Relaxed structures from a DFT study of these cases:
- solid Re(C5H5)(CO)3; molecular crystal, 4 formula units per primitive cell, hypothetical packing copied from the Mn analogue
- gaseous Re(C5H5)(CO)3; 4 formula units per primitive cell, hypothetical packing copied from the Mn analogue

They can include metastable forms, forms that only their symmetry keeps from distorting, and reference structures, such as a clean host or a free molecule. Many lattices were held, and may come from another functional.

The crystal (Re(C5H5)(CO)3), relaxed in rev-vdW-DF2 with the lattice free:
{"group": "P2_1/c", "cell": {"a": 10.897, "b": 7.059, "c": 12.08, "beta": 119.45}, "sites": [["C", "4e", 0.0526, 0.1388, 0.2249], ["C", "4e", 0.1171, 0.1161, 0.3593], ["C", "4e", 0.1407, 0.2395, 0.6984], ["C", "4e", 0.1943, 0.6952, 0.6603], ["C", "4e", 0.2455, 0.2249, 0.4171], ["C", "4e", 0.2597, 0.1876, 0.8175], ["C", "4e", 0.3415, 0.7105, 0.9193], ["C", "4e", 0.4396, 0.5039, 0.7886], ["H", "4e", 0.0466, 0.5756, 0.3455], ["H", "4e", 0.0764, 0.0315, 0.4092], ["H", "4e", 0.1194, 0.1923, 0.605], ["H", "4e", 0.3181, 0.2393, 0.5186], ["H", "4e", 0.3468, 0.0984, 0.8298], ["O", "4e", 0.1423, 0.6982, 0.0747], ["O", "4e", 0.3842, 0.6726, 0.4984], ["O", "4e", 0.4547, 0.5101, 0.2142], ["Re", "4e", 0.2672, 0.513, 0.7943]]}

A free molecule (8 C, 5 H, 3 O and 1 Re atoms), relaxed in rev-vdW-DF2:
17
pbc="F F F"
H -0.288 2.037 -1.681
H 2.167 1.116 -1.037
H -1.983 -0.086 -1.773
H 2.015 -1.579 -0.757
H -0.563 -2.304 -1.168
O -2.306 2.001 1.71
O 1.924 1.063 2.728
O -1.085 -2.18 2.521
C -1.472 1.264 1.35
C 1.113 0.69 1.973
C -0.725 -1.295 1.845
C -0.027 1.001 -1.482
C 1.269 0.513 -1.146
C -0.925 -0.121 -1.529
C 1.19 -0.911 -0.988
C -0.171 -1.292 -1.217
Re -0.135 0.082 0.65

A free molecule (8 C, 5 H, 3 O and 1 Re atoms), relaxed in rev-vdW-DF2:
17
pbc="F F F"
H -0.251 2.064 -1.659
H 2.183 1.063 -1.051
H -2.008 -0.009 -1.744
H 1.958 -1.627 -0.801
H -0.647 -2.275 -1.188
O -2.345 1.917 1.753
O 1.932 1.152 2.687
O -0.927 -2.219 2.549
C -1.493 1.209 1.378
C 1.123 0.743 1.948
C -0.626 -1.321 1.863
C -0.018 1.019 -1.472
C 1.267 0.488 -1.157
C -0.948 -0.078 -1.517
C 1.15 -0.933 -1.013
C -0.226 -1.273 -1.229
Re -0.125 0.079 0.652

A free molecule (8 C, 5 H, 3 O and 1 Re atoms), relaxed in rev-vdW-DF2:
17
pbc="F F F"
H -0.55 2.141 -1.49
H 1.877 0.929 -1.628
H -2.409 0.22 -1.067
H 1.504 -1.729 -1.336
H -1.156 -2.178 -1.015
O -2.248 0.603 2.62
O 1.829 2.222 1.995
O 1.215 -2.158 2.476
C -1.34 0.398 1.912
C 1.154 1.388 1.53
C 0.779 -1.29 1.824
C -0.359 1.077 -1.388
C 0.923 0.433 -1.468
C -1.339 0.058 -1.175
C 0.726 -0.969 -1.314
C -0.68 -1.209 -1.137
Re 0.075 0.062 0.662
